Relaxed structures from a DFT study of Si on In's site at the In core of the 90° Shockley partial in InP (F-43m)

They can include metastable forms and reference structures, such as a clean host or a free molecule. Learned potentials proposed many of the starting structures, and made any amorphous part.

The defect in the dipole's cell (In287P288Si, charge +2, net moment 1 μB), relaxed in r2SCAN:
576
Lattice="20.4103 -20.5032 0.021 22.9027 20.5032 -0.0398 0 0 16.707" pbc="T T T"
In 23.62 -16.656 0.013
P 11.416 -10.671 0.022
P 28.302 -7.262 -0.001
In 8.951 -6.37 0.016
In 30.704 -6.438 0.022
P 30.783 -3.873 0.008
P 37.693 -3.934 -0.001
P 8.853 -3.809 0.017
In 3.959 -2.982 0.009
In 1.107 0.427 0.007
P 36.88 2.934 -0.007
P 7.995 2.985 0.007
In 17.35 3.931 0.047
P 24.599 6.421 -0.009
P 31.881 6.357 0.038
P 17.447 6.458 -0.004
In 34.305 7.247 -0.007
In 19.847 7.294 -0.005
In 27.022 7.265 -0.002
P 12.664 9.739 0.011
P 19.839 9.837 0.002
P 27.053 9.826 -0.007
In 15.043 10.623 0.031
In 22.239 10.698 -0.009
In 29.473 10.683 0.007
P 29.441 13.247 -0.014
P 22.181 13.252 -0.015
In 17.392 14.023 -0.004
In 24.586 14.104 -0.02
In 19.639 17.493 -0.031
P 3.535 -0.443 0.073
In 8.176 0.407 0.053
In 31.863 3.777 0.111
P 15.006 13.166 0.089
In 14.555 0.613 0.22
P 14.904 3.206 0.179
In 33.185 -3.09 0.288
P 33.932 -0.62 0.902
In 12.079 0.622 1.451
P 36.005 -0.631 1.743
P 12.753 -3.72 1.93
In 12.669 -6.306 2.03
P 30.046 -0.502 2.003
In 25.391 0.446 1.988
In 40.852 0.447 2.043
P 11.677 3.161 2.008
In 6.761 3.902 2.038
Si 13.805 3.954 2.036
In 9.047 7.297 2.028
P 17.63 -17.507 2.091
In 20.041 -16.647 2.098
P 19.913 -14.092 2.094
P 27.078 -14.059 2.069
In 15.029 -13.269 2.098
In 22.317 -13.239 2.093
P 15.035 -10.688 2.093
P 22.283 -10.682 2.087
P 29.445 -10.672 2.075
In 31.857 -9.906 2.087
In 10.213 -9.77 2.115
In 17.461 -9.825 2.094
In 24.68 -9.819 2.088
P 31.848 -7.372 2.092
P 17.515 -7.254 2.096
P 24.718 -7.264 2.084
P 10.23 -7.18 2.101
In 19.944 -6.409 2.089
In 27.117 -6.42 2.083
P 27.224 -3.863 2.073
P 5.218 -3.821 2.107
P 20.099 -3.846 2.091
In 36.514 -3.144 2.102
In 22.526 -2.971 2.076
In 29.623 -3.044 2.092
In 7.637 -2.927 2.141
In 15.277 -2.937 2.055
P 15.929 -0.444 2.101
P 22.948 -0.43 2.054
In 4.777 0.429 2.139
In 18.303 0.419 2.098
P 4.406 2.976 2.075
P 18.517 2.976 2.081
P 25.7 2.994 2.061
In 35.545 3.718 2.08
In 28.159 3.823 2.071
In 20.913 3.862 2.079
P 13.844 6.238 2.078
P 35.507 6.316 2.069
P 21.009 6.414 2.083
P 28.241 6.39 2.081
In 16.24 7.217 2.088
In 30.676 7.236 2.131
In 23.413 7.285 2.082
P 16.218 9.762 2.113
P 23.436 9.841 2.081
P 30.704 9.819 2.096
In 18.618 10.64 2.091
In 25.849 10.697 2.081
P 18.575 13.194 2.093
P 25.81 13.258 2.071
In 20.963 14.077 2.076
In 28.226 14.121 2.077
P 20.834 16.634 2.058
In 23.221 17.507 2.051
P 22.849 20.056 2.055
In 34.226 -6.541 2.221
P 33.031 2.881 2.249
P 7.233 -0.387 2.265
P 34.166 -4.006 2.409
In 32.35 0.413 2.649
P 12.299 -0.408 3.825
P 14.822 3.081 3.912
In 28.828 0.425 4.038
In 37.086 0.426 3.993
P 13.86 -7.185 4.149
In 11.625 -2.893 4.076
P 26.441 -0.44 4.13
P 39.566 -0.439 4.059
In 14.678 0.441 4.105
P 36.852 2.97 4.15
P 7.946 3.101 4.114
In 39.292 3.838 4.132
In 17.285 3.869 4.105
In 10.324 3.976 4.098
P 10.249 6.499 4.115
P 12.659 9.778 4.147
P 24.439 16.649 4.143
In 19.638 17.525 4.134
P 21.24 -17.519 4.184
In 23.638 -16.659 4.187
P 16.276 -14.104 4.181
P 23.508 -14.106 4.182
In 18.696 -13.245 4.181
In 25.896 -13.245 4.176
P 11.419 -10.682 4.195
P 18.674 -10.683 4.178
P 25.852 -10.697 4.175
In 28.244 -9.866 4.169
In 13.833 -9.774 4.172
In 21.089 -9.831 4.177
P 21.138 -7.271 4.174
P 28.247 -7.328 4.173
In 30.662 -6.599 4.186
In 16.309 -6.369 4.18
In 23.544 -6.404 4.171
In 9.027 -6.25 4.192
P 30.641 -4.077 4.164
P 37.704 -3.908 4.203
P 16.431 -3.798 4.184
P 23.685 -3.847 4.165
P 9.061 -3.638 4.195
In 3.939 -2.992 4.186
In 18.904 -2.976 4.174
In 26.091 -2.986 4.16
P 3.558 -0.446 4.197
P 19.369 -0.442 4.226
In 1.145 0.433 4.162
In 21.802 0.436 4.173
P 29.351 2.945 4.183
P 22.076 2.988 4.167
In 24.5 3.859 4.156
P 31.877 6.349 4.243
P 17.414 6.408 4.181
P 24.613 6.419 4.164
In 12.657 7.24 4.153
In 34.309 7.232 4.164
In 19.819 7.264 4.167
In 27.036 7.279 4.166
P 19.826 9.812 4.175
P 27.078 9.848 4.164
In 15.053 10.611 4.209
In 22.225 10.683 4.168
In 29.501 10.728 4.175
P 22.174 13.237 4.163
P 29.507 13.311 4.158
In 17.394 14.041 4.186
In 24.577 14.094 4.157
In 31.848 3.77 4.333
P 15.027 13.145 4.261
In 8.344 0.573 4.388
In 32.926 -3.127 4.488
P 32.251 -0.639 5.127
In 10.84 0.602 5.626
P 30.171 -0.638 5.948
P 36.122 -0.504 6.136
In 40.821 0.434 6.149
In 13.784 3.908 6.141
In 29.584 -3.133 6.238
In 25.355 0.459 6.247
P 11.431 3.04 6.171
P 18.416 2.989 6.216
In 20.852 3.846 6.23
In 6.798 3.886 6.236
In 28.124 3.852 6.246
P 13.846 6.438 6.238
In 9.06 7.29 6.227
In 23.402 7.269 6.249
P 25.803 13.242 6.243
In 20.975 14.098 6.249
In 28.218 14.102 6.241
P 20.836 16.655 6.226
In 23.224 17.524 6.229
P 22.855 20.074 6.2
P 17.608 -17.516 6.263
In 20.026 -16.659 6.269
P 19.903 -14.101 6.272
P 27.09 -14.071 6.271
In 15.072 -13.224 6.27
In 22.31 -13.249 6.271
P 15.052 -10.656 6.257
P 22.276 -10.691 6.269
P 29.454 -10.676 6.256
In 31.867 -9.903 6.268
In 10.215 -9.774 6.282
In 17.477 -9.812 6.265
In 24.674 -9.829 6.262
P 31.853 -7.361 6.288
P 24.706 -7.276 6.263
P 10.23 -7.182 6.277
P 17.526 -7.248 6.256
In 19.953 -6.407 6.262
In 27.107 -6.45 6.264
In 12.667 -6.308 6.256
P 27.189 -3.897 6.26
P 5.205 -3.845 6.264
P 20.103 -3.849 6.256
P 12.733 -3.713 6.255
In 36.507 -3.051 6.274
In 22.529 -2.979 6.257
In 7.615 -2.937 6.263
In 15.229 -2.906 6.274
P 22.944 -0.439 6.265
P 15.63 -0.338 6.337
In 4.651 0.43 6.318
In 18.123 0.441 6.276
P 4.422 2.986 6.252
P 25.679 3.003 6.255
In 35.638 3.842 6.28
P 20.991 6.402 6.255
P 28.229 6.412 6.263
P 35.556 6.403 6.255
In 16.243 7.268 6.272
In 30.662 7.263 6.307
P 16.246 9.806 6.298
P 23.43 9.827 6.253
P 30.699 9.838 6.271
In 18.642 10.658 6.266
In 25.844 10.682 6.251
P 18.595 13.204 6.266
In 34.238 -6.533 6.364
P 7.036 -0.436 6.354
P 33.217 2.938 6.432
P 34.191 -3.991 6.483
In 33.843 0.462 6.821
P 10.706 -0.417 8.05
In 29.127 0.43 8.193
In 37.361 0.404 8.169
In 25.896 -13.204 8.345
P 25.879 -10.656 8.347
In 28.279 -9.817 8.345
P 13.889 -7.227 8.324
In 16.325 -6.384 8.342
P 16.463 -3.815 8.332
P 23.693 -3.839 8.349
In 18.92 -2.986 8.343
In 26.102 -2.962 8.343
In 11.286 -2.931 8.266
P 39.749 -0.451 8.282
P 19.329 -0.444 8.331
P 26.636 -0.434 8.262
In 21.748 0.444 8.324
P 36.882 2.936 8.347
P 7.951 2.99 8.328
P 22.034 2.993 8.327
P 29.382 2.972 8.314
P 14.933 3.144 8.294
In 10.294 3.918 8.268
In 17.352 3.897 8.336
In 24.465 3.866 8.333
In 39.298 3.853 8.326
P 24.592 6.42 8.345
P 10.261 6.453 8.303
In 34.305 7.247 8.347
In 12.656 7.264 8.331
In 19.83 7.283 8.347
P 12.655 9.796 8.337
P 27.052 9.827 8.346
In 22.238 10.695 8.343
P 22.184 13.251 8.338
P 29.444 13.251 8.339
In 17.395 14.032 8.349
In 24.589 14.105 8.332
P 24.459 16.662 8.316
In 19.641 17.497 8.322
P 21.239 -17.517 8.355
In 23.638 -16.656 8.357
P 16.281 -14.09 8.363
P 23.516 -14.099 8.356
In 18.701 -13.234 8.363
P 11.415 -10.67 8.376
P 18.673 -10.67 8.36
In 13.84 -9.803 8.351
In 21.089 -9.823 8.358
P 21.136 -7.261 8.356
P 28.306 -7.267 8.351
In 8.955 -6.369 8.367
In 23.547 -6.401 8.354
In 30.71 -6.446 8.367
P 30.786 -3.879 8.358
P 37.694 -3.926 8.352
P 8.862 -3.803 8.368
In 3.966 -2.979 8.362
P 3.545 -0.44 8.426
In 1.115 0.431 8.358
In 8.253 0.429 8.408
P 17.431 6.437 8.356
P 31.88 6.357 8.392
In 27.017 7.265 8.352
P 19.84 9.831 8.356
In 15.047 10.638 8.386
In 29.472 10.684 8.36
P 15.009 13.181 8.44
In 14.617 0.638 8.482
In 31.862 3.777 8.467
In 33.186 -3.09 8.64
P 33.933 -0.619 9.254
In 11.936 0.618 9.998
P 36.005 -0.628 10.095
P 12.736 -3.74 10.293
In 25.375 0.447 10.34
P 17.638 -17.503 10.443
In 20.052 -16.646 10.449
P 19.917 -14.092 10.447
P 27.087 -14.058 10.422
In 22.323 -13.242 10.446
P 15.034 -10.683 10.447
P 22.29 -10.685 10.441
P 29.452 -10.677 10.43
In 31.86 -9.895 10.441
In 17.458 -9.814 10.447
In 24.689 -9.825 10.441
P 31.849 -7.362 10.446
P 24.725 -7.27 10.437
P 17.507 -7.239 10.449
In 19.94 -6.402 10.442
In 27.124 -6.425 10.437
In 12.664 -6.326 10.387
P 27.229 -3.868 10.427
P 20.088 -3.837 10.445
In 29.629 -3.054 10.446
In 15.245 -2.954 10.409
In 22.518 -2.967 10.429
P 30.051 -0.511 10.357
P 22.927 -0.424 10.404
In 18.23 0.442 10.432
In 40.852 0.451 10.394
P 4.407 2.977 10.427
P 18.471 2.991 10.43
P 25.68 2.994 10.413
P 11.424 3.079 10.381
In 35.546 3.719 10.433
In 28.146 3.82 10.424
In 6.761 3.903 10.394
In 20.881 3.859 10.429
In 13.79 3.968 10.433
P 35.508 6.317 10.422
P 20.998 6.412 10.435
P 28.235 6.388 10.434
P 13.846 6.488 10.437
In 9.062 7.29 10.386
In 16.253 7.279 10.446
In 23.403 7.283 10.435
P 23.436 9.841 10.434
P 30.7 9.816 10.449
In 18.642 10.672 10.445
In 25.848 10.698 10.434
P 18.589 13.22 10.446
P 25.814 13.26 10.425
In 20.976 14.091 10.429
In 28.229 14.126 10.43
P 20.841 16.645 10.411
In 23.228 17.514 10.403
P 22.849 20.061 10.401
In 15.03 -13.266 10.452
In 10.209 -9.774 10.469
P 10.223 -7.184 10.457
P 5.227 -3.814 10.461
In 36.515 -3.139 10.455
In 7.647 -2.92 10.494
P 15.815 -0.433 10.463
In 4.801 0.433 10.484
In 30.671 7.233 10.484
P 16.25 9.817 10.467
In 34.227 -6.535 10.575
P 7.27 -0.374 10.603
P 33.032 2.88 10.603
P 34.167 -4 10.763
In 32.352 0.412 11.003
P 12.354 -0.459 12.284
In 37.086 0.427 12.346
P 39.568 -0.435 12.41
In 28.827 0.421 12.386
P 21.247 -17.515 12.539
In 23.648 -16.66 12.548
P 16.278 -14.103 12.533
P 23.512 -14.107 12.536
In 25.902 -13.251 12.531
In 18.697 -13.243 12.531
P 11.418 -10.682 12.548
P 18.675 -10.68 12.527
P 25.859 -10.701 12.53
In 28.252 -9.87 12.524
In 13.832 -9.773 12.528
In 21.09 -9.831 12.527
P 21.138 -7.27 12.522
P 28.252 -7.332 12.528
P 13.857 -7.183 12.51
In 30.668 -6.607 12.549
In 16.303 -6.355 12.536
In 23.545 -6.405 12.52
P 30.645 -4.083 12.523
P 16.413 -3.776 12.547
P 23.684 -3.847 12.513
In 3.941 -2.988 12.54
In 18.89 -2.965 12.528
In 26.091 -2.988 12.51
In 11.617 -2.935 12.453
P 3.555 -0.443 12.529
P 26.438 -0.441 12.475
In 1.144 0.436 12.505
In 21.763 0.441 12.514
P 29.348 2.942 12.531
P 14.918 3.001 12.525
P 22.043 2.993 12.524
P 36.854 2.97 12.502
P 7.883 3.105 12.508
In 39.295 3.839 12.483
In 17.312 3.853 12.525
In 24.477 3.856 12.508
In 10.257 3.959 12.499
P 17.414 6.403 12.53
P 24.606 6.417 12.516
P 10.26 6.491 12.477
In 34.308 7.232 12.517
In 12.652 7.302 12.521
In 19.813 7.263 12.524
In 27.03 7.276 12.518
P 12.647 9.832 12.53
P 19.832 9.813 12.528
P 27.075 9.846 12.518
In 22.229 10.684 12.523
In 29.498 10.725 12.529
P 22.177 13.239 12.516
P 29.503 13.309 12.514
In 17.397 14.05 12.54
In 24.58 14.096 12.511
P 24.441 16.652 12.496
In 19.641 17.529 12.486
In 9.022 -6.254 12.551
P 37.706 -3.901 12.557
P 9.052 -3.642 12.558
P 19.313 -0.423 12.563
In 14.721 0.441 12.588
P 31.876 6.348 12.596
In 15.055 10.624 12.562
P 15.03 13.158 12.617
In 8.351 0.588 12.748
In 31.846 3.768 12.684
In 32.927 -3.128 12.844
P 32.25 -0.639 13.481
In 10.826 0.581 14.028
P 30.17 -0.638 14.3
P 36.123 -0.504 14.491
In 40.823 0.433 14.501
P 11.442 3.027 14.539
P 22.857 20.075 14.547
P 17.607 -17.517 14.616
In 20.025 -16.659 14.622
P 19.903 -14.101 14.623
P 27.086 -14.069 14.635
In 15.072 -13.225 14.622
In 22.31 -13.25 14.622
P 15.052 -10.657 14.611
P 22.276 -10.691 14.619
P 29.453 -10.676 14.618
In 10.215 -9.775 14.636
In 17.477 -9.812 14.614
In 24.673 -9.829 14.611
P 24.705 -7.275 14.613
P 10.229 -7.184 14.634
P 17.526 -7.247 14.605
In 19.952 -6.405 14.609
In 27.107 -6.449 14.616
In 12.666 -6.307 14.623
P 27.188 -3.897 14.612
P 5.199 -3.848 14.62
P 20.101 -3.846 14.599
P 12.732 -3.713 14.637
In 29.584 -3.132 14.591
In 36.507 -3.051 14.629
In 22.528 -2.978 14.603
In 7.604 -2.927 14.627
P 22.935 -0.436 14.596
In 25.349 0.459 14.589
P 4.412 2.985 14.627
P 18.426 2.992 14.645
P 25.676 3.002 14.599
In 20.856 3.848 14.619
In 35.639 3.841 14.632
In 6.787 3.887 14.641
In 13.801 3.895 14.634
In 28.122 3.851 14.593
P 13.848 6.43 14.59
P 20.995 6.403 14.611
P 28.229 6.411 14.613
P 35.556 6.402 14.607
In 9.057 7.289 14.573
In 16.244 7.267 14.615
In 23.405 7.269 14.604
P 16.246 9.806 14.648
P 23.431 9.827 14.61
P 30.699 9.836 14.624
In 18.642 10.658 14.615
In 25.844 10.681 14.606
P 18.595 13.205 14.618
P 25.801 13.241 14.598
In 20.975 14.099 14.601
In 28.215 14.1 14.597
P 20.835 16.656 14.579
In 23.224 17.524 14.581
In 31.865 -9.904 14.661
P 31.853 -7.363 14.663
In 34.238 -6.533 14.722
In 15.232 -2.899 14.667
P 6.996 -0.433 14.682
In 4.623 0.426 14.66
In 18.131 0.441 14.667
In 30.661 7.262 14.66
P 34.191 -3.991 14.84
P 15.664 -0.343 14.796
P 33.217 2.937 14.783
In 33.843 0.462 15.175
P 10.572 -0.415 16.412
In 29.124 0.433 16.541
In 37.362 0.402 16.524
In 11.265 -2.9 16.63
P 39.751 -0.454 16.636
P 26.633 -0.432 16.606
In 10.344 3.92 16.636
P 21.226 -17.521 16.714
P 16.281 -14.092 16.715
P 23.51 -14.098 16.712
In 18.7 -13.236 16.714
In 25.888 -13.197 16.701
P 18.673 -10.673 16.709
P 25.87 -10.651 16.703
In 13.841 -9.806 16.706
In 21.088 -9.823 16.707
In 28.27 -9.813 16.698
P 21.135 -7.261 16.704
P 13.893 -7.231 16.683
In 16.332 -6.397 16.7
In 23.545 -6.399 16.703
P 16.482 -3.836 16.695
P 23.692 -3.837 16.696
In 18.933 -2.993 16.699
In 26.1 -2.96 16.693
P 19.375 -0.457 16.689
In 21.778 0.44 16.678
P 22.065 2.989 16.691
P 29.384 2.974 16.662
In 24.487 3.868 16.689
In 39.296 3.851 16.679
P 10.248 6.451 16.659
In 12.658 7.197 16.687
P 24.452 16.66 16.67
